Relaxed structures: F-43m ZnS(100) on I-4 Cu2ZnSnS4(001)

4 cells of ZnS(100) on 2 of Cu2ZnSnS4(001), with [011] along [110]; the film is strained by +0.5% and +0.5% in the plane and −0.5% along its normal. The learned potential PET-MAD placed the film on the substrate, for up to three pairs of terminations. DFT then relaxed up to 6 Å on each side of the interface, with the rest of the substrate held and the rest of the film rigid, and the same atoms of each slab alone.

The interface (20 Cu, 68 S, 10 Sn and 38 Zn atoms), relaxed in r2SCAN+rVV10:
136
Lattice="5.3958 5.3958 0 -5.3958 5.3958 0 0 0 57.6" pbc="T T F"
Sn -2.011 4.812 6.646
Cu -0.123 2.827 7.565
S 1.45 4.235 7.764
S 3.944 6.588 7.765
S -1.204 6.821 7.847
S -4.053 4.078 7.866
Zn 2.673 2.724 8.936
Cu 0.039 0.102 9.037
Zn 2.616 7.963 9.021
Cu -0.026 5.345 9.098
S 4.023 4.155 10.382
S -3.949 6.685 10.436
S -1.45 4.073 10.452
S 1.371 6.588 10.471
Sn 0.007 2.693 11.778
Cu -2.689 5.389 11.82
Cu 2.738 5.356 11.814
Sn -0.009 8.102 11.762
S -3.968 4.091 13.212
S 1.427 4.091 13.212
S -1.427 6.701 13.212
S 3.968 6.701 13.212
Zn 0 0 14.512
Cu -2.698 2.698 14.512
Cu 2.698 2.698 14.512
Zn 0 5.396 14.512
S 1.305 1.427 15.812
S -1.305 3.968 15.812
S 1.305 6.823 15.812
S -1.305 9.364 15.812
Cu 0 2.698 17.204
Sn -2.698 5.396 17.204
Sn 2.698 5.396 17.204
Cu 0 8.094 17.204
S -1.27 1.393 18.597
S 1.27 4.003 18.597
S -1.27 6.789 18.597
S 1.27 9.399 18.597
Cu 0 0 19.896
Zn -2.698 2.698 19.896
Zn 2.698 2.698 19.896
Cu 0 5.396 19.896
S -1.393 4.125 21.196
S 4.003 4.125 21.196
S -4.003 6.666 21.196
S 1.393 6.666 21.196
Sn 0 2.698 22.589
Cu -2.698 5.396 22.589
Cu 2.698 5.396 22.589
Sn 0 8.094 22.589
S -3.968 4.091 23.981
S 1.427 4.091 23.981
S -1.427 6.701 23.981
S 3.968 6.701 23.981
Zn 0 0 25.281
Cu -2.698 2.698 25.281
Cu 2.698 2.698 25.281
Zn 0 5.396 25.281
S 1.305 1.427 26.581
S -1.305 3.968 26.581
S 1.305 6.823 26.581
S -1.305 9.364 26.581
Cu -0.001 2.696 27.958
Sn -2.699 5.395 27.974
Sn 2.697 5.395 27.978
Cu -0.001 8.093 27.971
S -1.27 1.413 29.353
S 1.265 3.984 29.352
S -1.261 6.78 29.371
S 1.255 9.409 29.371
Zn 2.789 2.793 30.654
Cu 0.051 5.428 30.66
Cu 5.337 5.364 30.661
Zn 2.6 8 30.653
S -1.38 4.122 31.916
S -4.026 6.674 31.916
S 1.28 6.77 32.019
S -1.286 9.417 32.021
Zn 2.695 5.396 33.084
Sn -0.006 2.7 33.298
Cu -0.004 8.091 33.337
Zn -2.704 5.398 33.441
S 1.391 4.112 34.739
S 3.992 6.684 34.739
S -1.33 6.774 34.657
S 1.318 9.416 34.657
Zn -2.768 2.772 36.037
Zn -5.321 5.329 36.044
Zn -0.088 5.466 36.045
Zn -2.642 8.024 36.036
S 1.34 1.357 37.382
S -1.353 4.042 37.383
S 4.037 4.051 37.367
S 1.345 6.744 37.367
Zn -0.007 2.699 38.713
Zn -2.705 5.397 38.708
Zn 2.691 5.397 38.707
Zn -0.007 8.095 38.705
S 1.342 4.048 40.045
S -1.356 6.746 40.045
S 4.04 6.746 40.045
S 1.342 9.444 40.045
Zn 2.691 2.699 41.381
Zn -0.007 5.397 41.381
Zn 5.389 5.397 41.381
Zn 2.691 8.095 41.381
S 1.342 1.35 42.716
S -1.356 4.048 42.716
S 4.04 4.048 42.716
S 1.342 6.746 42.716
Zn -0.007 2.699 44.052
Zn -2.705 5.397 44.052
Zn 2.691 5.397 44.052
Zn -0.007 8.095 44.052
S 1.342 4.048 45.388
S -1.356 6.746 45.388
S 4.04 6.746 45.388
S 1.342 9.444 45.388
Zn 2.692 2.7 46.724
Zn -0.005 5.399 46.701
Zn 5.39 5.399 46.701
Zn 2.692 8.095 46.724
S 1.332 1.339 48.055
S -1.343 4.061 48.054
S 4.053 4.061 48.054
S 1.332 6.735 48.055
Zn -0.002 2.702 49.4
Zn -2.7 5.399 49.401
Zn 2.696 5.399 49.401
Zn -0.002 8.098 49.4
S -1.496 1.497 50.781
S -3.908 3.908 50.781
S 1.488 3.908 50.781
S -1.496 6.893 50.781
Zn -0.005 0.005 50.975
Zn -0.005 5.401 50.975

The strained slab of F-43m ZnS(100) alone (28 S and 28 Zn atoms), relaxed in r2SCAN+rVV10:
56
Lattice="5.3958 5.3958 0 -5.3958 5.3958 0 0 0 30.24" pbc="T T F"
Zn -2.708 5.4 6.859
Zn 2.69 5.396 6.861
S -1.215 1.495 7.053
S 1.196 3.904 7.057
S -1.215 6.891 7.052
S 1.196 9.302 7.056
Zn 2.687 2.699 8.434
Zn -0.012 5.398 8.433
Zn 5.384 5.399 8.432
Zn 2.687 8.096 8.434
S -1.367 4.058 9.784
S 4.028 4.058 9.783
S -4.045 6.734 9.783
S 1.351 6.734 9.784
Zn -0.008 2.698 11.107
Zn -2.706 5.397 11.128
Zn 2.69 5.396 11.129
Zn -0.008 8.094 11.107
S 1.342 4.046 12.45
S -1.356 6.744 12.45
S 4.04 6.744 12.45
S 1.342 9.442 12.45
Zn 2.691 2.697 13.786
Zn -0.007 5.395 13.786
Zn 5.389 5.395 13.786
Zn 2.691 8.093 13.786
S 1.342 1.349 15.122
S -1.356 4.046 15.122
S 4.04 4.046 15.122
S 1.342 6.744 15.122
Zn -0.007 2.697 16.458
Zn -2.705 5.395 16.458
Zn 2.691 5.395 16.458
Zn -0.007 8.093 16.458
S 1.342 4.046 17.793
S -1.356 6.744 17.793
S 4.04 6.744 17.793
S 1.342 9.442 17.793
Zn 2.692 2.698 19.129
Zn -0.006 5.397 19.107
Zn 5.39 5.397 19.107
Zn 2.692 8.094 19.129
S 1.332 1.337 20.46
S -1.343 4.059 20.459
S 4.053 4.059 20.459
S 1.332 6.733 20.46
Zn -0.003 2.701 21.805
Zn -2.7 5.398 21.806
Zn 2.696 5.398 21.806
Zn -0.003 8.096 21.805
S -1.497 1.496 23.187
S 1.488 3.906 23.186
S -1.497 6.891 23.187
S 1.488 9.302 23.186
Zn -0.005 5.399 23.381
Zn 5.39 5.399 23.381

The interface (20 Cu, 68 S, 10 Sn and 38 Zn atoms), relaxed in r2SCAN+rVV10:
136
Lattice="5.3958 5.3958 0 -5.3958 5.3958 0 0 0 57.6" pbc="T T F"
Cu 2.668 2.717 6.823
Zn 0.033 10.752 6.995
S -1.291 3.991 7.383
S 1.276 6.786 7.378
S 1.306 1.464 7.778
S -1.312 9.31 7.774
Cu -0.228 2.874 8.995
Sn -2.445 5.202 8.97
Sn 2.458 5.595 8.961
Cu 0.237 7.917 8.992
S -1.304 1.371 10.366
S 1.247 4.002 10.364
S -1.238 6.794 10.37
S 1.303 9.428 10.363
Zn 2.698 2.699 11.644
Zn -2.701 2.701 11.673
Cu 0.001 5.392 11.687
Cu 5.391 5.397 11.656
S -1.393 4.125 12.963
S 4.003 4.125 12.963
S -4.003 6.666 12.963
S 1.393 6.666 12.963
Sn 0 2.698 14.355
Cu -2.698 5.396 14.355
Cu 2.698 5.396 14.355
Sn 0 8.094 14.355
S -3.968 4.091 15.748
S 1.427 4.091 15.748
S -1.427 6.701 15.748
S 3.968 6.701 15.748
Zn 0 0 17.048
Cu -2.698 2.698 17.048
Cu 2.698 2.698 17.048
Zn 0 5.396 17.048
S 1.305 1.427 18.348
S -1.305 3.968 18.348
S 1.305 6.823 18.348
S -1.305 9.364 18.348
Cu 0 2.698 19.74
Sn -2.698 5.396 19.74
Sn 2.698 5.396 19.74
Cu 0 8.094 19.74
S -1.27 1.393 21.132
S 1.27 4.003 21.132
S -1.27 6.789 21.132
S 1.27 9.399 21.132
Cu 0 0 22.432
Zn -2.698 2.698 22.432
Zn 2.698 2.698 22.432
Cu 0 5.396 22.432
S -1.393 4.125 23.732
S 4.003 4.125 23.732
S -4.003 6.666 23.732
S 1.393 6.666 23.732
Sn 0 2.698 25.124
Cu -2.698 5.396 25.124
Cu 2.698 5.396 25.124
Sn 0 8.094 25.124
S -3.968 4.091 26.517
S 1.427 4.091 26.517
S -1.427 6.701 26.517
S 3.968 6.701 26.517
Zn 0 0 27.812
Cu -2.698 2.698 27.815
Cu 2.698 2.698 27.81
Zn 0 5.396 27.821
S 1.299 1.436 29.103
S -1.316 3.971 29.122
S 1.313 6.824 29.122
S -1.301 9.359 29.104
Cu 0.011 2.707 30.495
Sn -2.676 5.438 30.508
Sn 2.675 5.357 30.508
Cu -0.012 8.087 30.496
S -1.299 1.423 31.87
S 1.249 3.996 31.904
S -1.254 6.801 31.904
S 1.293 9.376 31.87
Zn -0.003 0.004 33.248
Zn 2.695 2.701 33.219
Cu -0.002 5.399 33.217
Zn -2.701 2.703 33.326
S 1.344 1.358 34.534
S 4.045 4.046 34.534
S -1.322 4.074 34.509
S 1.316 6.726 34.508
Zn -0.031 2.727 35.866
Zn -2.675 5.374 35.855
Zn 2.669 5.427 35.856
Zn 0.024 8.074 35.865
S -4.05 4.055 37.195
S 1.348 4.051 37.191
S -1.354 6.749 37.191
S 4.044 6.745 37.196
Zn -0.003 0.004 38.53
Zn -2.701 2.702 38.527
Zn 2.695 2.702 38.527
Zn -0.003 5.4 38.526
S 1.347 1.353 39.862
S -1.351 4.05 39.862
S 4.045 4.05 39.862
S 1.347 6.748 39.862
Zn -0.002 2.701 41.198
Zn -2.7 5.399 41.198
Zn 2.696 5.399 41.198
Zn -0.002 8.097 41.198
S -1.351 1.353 42.533
S -4.049 4.05 42.533
S 1.347 4.05 42.533
S -1.351 6.748 42.533
Zn -0.002 0.004 43.869
Zn -2.7 2.701 43.869
Zn 2.696 2.701 43.869
Zn -0.002 5.399 43.869
S 1.347 1.353 45.205
S -1.351 4.05 45.205
S 4.045 4.05 45.205
S 1.347 6.748 45.205
Zn -0.001 2.703 46.518
Zn -2.699 5.4 46.541
Zn 2.697 5.4 46.541
Zn -0.001 8.099 46.518
S -1.338 1.365 47.871
S 1.337 4.039 47.872
S -1.338 6.761 47.871
S 1.337 9.435 47.872
Zn 0.002 0.007 49.217
Zn -2.696 2.704 49.218
Zn 2.7 2.704 49.218
Zn 0.002 5.402 49.217
S -1.492 4.198 50.598
S 3.904 4.197 50.598
S -3.903 6.608 50.598
S 1.492 6.608 50.598
Zn -0.001 2.705 50.792
Zn -0.001 8.101 50.792

The interface (20 Cu, 68 S, 10 Sn and 38 Zn atoms), relaxed in r2SCAN+rVV10:
136
Lattice="5.3958 5.3958 0 -5.3958 5.3958 0 0 0 60.48" pbc="T T F"
Sn -2.011 4.812 6.986
Cu -0.123 2.827 7.905
S 1.45 4.235 8.104
S 3.944 6.588 8.105
S -4.053 4.078 8.206
S -1.204 6.821 8.187
Zn 2.673 2.724 9.276
Cu 0.039 0.102 9.377
Cu -0.026 5.345 9.438
Zn 2.616 7.963 9.361
S 4.023 4.155 10.722
S -1.45 4.073 10.792
S 1.371 6.588 10.811
S -3.949 6.685 10.776
Sn 0.007 2.693 12.118
Sn -0.009 8.102 12.102
Cu -2.689 5.389 12.16
Cu 2.738 5.356 12.154
S -3.968 4.091 13.552
S 1.427 4.091 13.552
S -1.427 6.701 13.552
S 3.968 6.701 13.552
Zn 0 0 14.852
Cu -2.698 2.698 14.852
Cu 2.698 2.698 14.852
Zn 0 5.396 14.852
S 1.305 1.427 16.152
S -1.305 3.968 16.152
S 1.305 6.823 16.152
S -1.305 9.364 16.152
Cu 0 2.698 17.544
Sn -2.698 5.396 17.544
Sn 2.698 5.396 17.544
Cu 0 8.094 17.544
S -1.27 1.393 18.937
S 1.27 4.003 18.937
S -1.27 6.789 18.937
S 1.27 9.399 18.937
Cu 0 0 20.237
Zn -2.698 2.698 20.237
Zn 2.698 2.698 20.237
Cu 0 5.396 20.237
S -1.393 4.125 21.536
S 4.003 4.125 21.536
S -4.003 6.666 21.536
S 1.393 6.666 21.536
Sn 0 2.698 22.929
Cu -2.698 5.396 22.929
Cu 2.698 5.396 22.929
Sn 0 8.094 22.929
S -3.968 4.091 24.321
S 1.427 4.091 24.321
S -1.427 6.701 24.321
S 3.968 6.701 24.321
Zn 0 0 25.621
Cu -2.698 2.698 25.621
Cu 2.698 2.698 25.621
Zn 0 5.396 25.621
S 1.305 1.427 26.921
S -1.305 3.968 26.921
S 1.305 6.823 26.921
S -1.305 9.364 26.921
Cu 0.034 2.733 28.209
Sn 2.707 5.403 28.295
Sn -2.691 5.407 28.405
Cu -0.039 8.053 28.352
S -1.204 1.433 29.557
S 1.236 4.003 29.615
S 1.217 9.353 29.774
S -1.25 6.828 29.885
Zn 2.713 7.964 30.937
Cu 5.309 5.414 30.998
Zn 2.684 2.913 31.07
Cu 0.144 5.423 31.078
S -1.353 4.012 32.27
S 3.53 4.74 32.295
S 1.953 6.209 32.287
S -4.023 6.757 32.27
Cu -3.252 4.829 33.032
Sn -0.457 2.186 33.717
S 0.766 9.118 34.39
S 1.144 4.029 34.607
Zn 5.169 5.437 35.486
Zn 2.119 8.346 35.916
Zn -0.009 5.105 36.138
Zn 2.211 2.969 36.227
S 1.081 1.258 37.203
S -1.681 4 37.237
S 3.865 4.163 37.201
S 1.082 6.747 37.282
Zn -0.268 2.621 38.543
Zn -2.971 5.397 38.605
Zn 2.463 5.388 38.596
Zn -0.295 8.132 38.562
S 1.067 4.023 39.887
S 3.781 6.741 39.931
S -1.612 6.753 39.907
S 1.079 9.435 39.928
Zn 2.428 2.691 41.249
Zn -0.27 5.389 41.249
Zn 5.126 5.389 41.249
Zn 2.428 8.087 41.249
S 1.079 1.342 42.585
S -1.619 4.04 42.585
S 3.777 4.04 42.585
S 1.079 6.738 42.585
Zn -0.27 2.691 43.92
Zn -2.968 5.389 43.92
Zn 2.428 5.389 43.92
Zn -0.27 8.087 43.92
S 1.079 4.04 45.256
S -1.619 6.738 45.256
S 3.777 6.738 45.256
S 1.079 9.436 45.256
Zn 2.428 2.691 46.592
Zn -0.27 5.389 46.592
Zn 5.126 5.389 46.592
Zn 2.428 8.087 46.592
S 1.079 1.343 47.91
S -1.619 4.04 47.94
S 3.777 4.04 47.94
S 1.079 6.738 47.91
Zn -0.249 2.674 49.26
Zn -2.983 5.409 49.258
Zn 2.413 5.409 49.258
Zn -0.249 8.07 49.26
S 1.081 4.043 50.606
S -1.619 6.741 50.606
S 3.776 6.741 50.606
S 1.081 9.439 50.606
Zn -2.645 3.018 51.861
Zn 2.751 3.018 51.861
Zn -0.59 5.074 51.857
Zn 4.806 5.073 51.857
S -1.611 4.041 53.464
S 3.785 4.041 53.464

The strained slab of F-43m ZnS(100) alone (28 S and 28 Zn atoms), relaxed in r2SCAN+rVV10:
56
Lattice="5.3958 5.3958 0 -5.3958 5.3958 0 0 0 33.6" pbc="T T F"
S 1.069 4.044 7.237
S 1.069 9.44 7.236
Zn 2.095 3.028 8.855
Zn 0.054 5.068 8.855
Zn 2.094 8.424 8.854
Zn 0.054 10.464 8.855
S 1.075 1.349 10.114
S -1.624 4.046 10.114
S 3.772 4.047 10.114
S 1.075 6.745 10.114
Zn -0.293 2.679 11.46
Zn -2.955 5.413 11.461
Zn 2.441 5.413 11.461
Zn -0.293 8.075 11.461
S 1.075 4.044 12.784
S -1.623 6.742 12.806
S 3.773 6.742 12.806
S 1.075 9.44 12.784
Zn 2.424 2.695 14.129
Zn -0.274 5.393 14.129
Zn 5.122 5.393 14.129
Zn 2.424 8.091 14.129
S 1.075 1.346 15.464
S -1.623 4.044 15.464
S 3.773 4.044 15.464
S 1.075 6.742 15.464
Zn -0.274 2.695 16.8
Zn -2.971 5.393 16.8
Zn 2.424 5.393 16.8
Zn -0.274 8.091 16.8
S 1.075 4.044 18.136
S -1.623 6.742 18.136
S 3.773 6.742 18.136
S 1.075 9.44 18.136
Zn 2.424 2.695 19.471
Zn -0.274 5.393 19.471
Zn 5.122 5.393 19.471
Zn 2.424 8.091 19.471
S 1.076 1.346 20.79
S -1.622 4.044 20.819
S 3.773 4.043 20.819
S 1.076 6.742 20.79
Zn -0.252 2.678 22.139
Zn -2.987 5.413 22.138
Zn 2.409 5.413 22.138
Zn -0.252 8.074 22.139
S 1.078 4.047 23.485
S -1.623 6.745 23.485
S 3.773 6.745 23.485
S 1.078 9.443 23.485
Zn -2.649 3.022 24.74
Zn 2.747 3.022 24.74
Zn -0.594 5.077 24.737
Zn 4.802 5.077 24.737
S -1.614 4.044 26.344
S 3.782 4.044 26.344
